Relaxed crystal structures

Y2ZnSe (Cmcm), relaxed in r2SCAN:
{"group": "Cmcm", "cell": {"a": 4.056, "b": 22.697, "c": 4.143}, "sites": [["Y", "4c", 0, 0.0678, 0.25], ["Y", "4c", 0, 0.321, 0.25], ["Zn", "4c", 0, 0.4617, 0.25], ["Se", "4c", 0, 0.1936, 0.25]]}

Zn3Ga2Se6 (R3), relaxed in r2SCAN:
{"group": "R3", "cell": {"a": 6.867, "c": 19.353}, "sites": [["Zn", "9b", 0.0062, 0.315, 0], ["Ga", "3a", 0, 0, 0.1646], ["Ga", "3a", 0, 0, 0.5009], ["Se", "3a", 0, 0, 0.2908], ["Se", "3a", 0, 0, 0.6273], ["Se", "3a", 0, 0, 0.9475], ["Se", "9b", 0.0045, 0.3365, 0.4604]]}

Zn3Ga2Se6 (C2), relaxed in r2SCAN:
{"group": "C2", "cell": {"a": 12.594, "b": 5.565, "c": 7.883, "beta": 109.5}, "sites": [["Zn", "2b", 0, 0, 0.5], ["Zn", "4c", 0.1599, 0.4698, 0.3222], ["Ga", "4c", 0.1658, 0.4627, 0.8371], ["Se", "4c", 0.0035, 0.2109, 0.7698], ["Se", "4c", 0.1674, 0.7213, 0.5844], ["Se", "4c", 0.1594, 0.737, 0.0744]]}

ZnAl2Se4 (I-4), relaxed in r2SCANh:
{"group": "I-4", "cell": {"a": 5.569, "c": 10.882}, "sites": [["Zn", "2a", 0, 0, 0], ["Al", "2b", 0, 0, 0.5], ["Al", "2c", 0, 0.5, 0.25], ["Se", "8g", 0.2389, 0.2505, 0.6311]]}
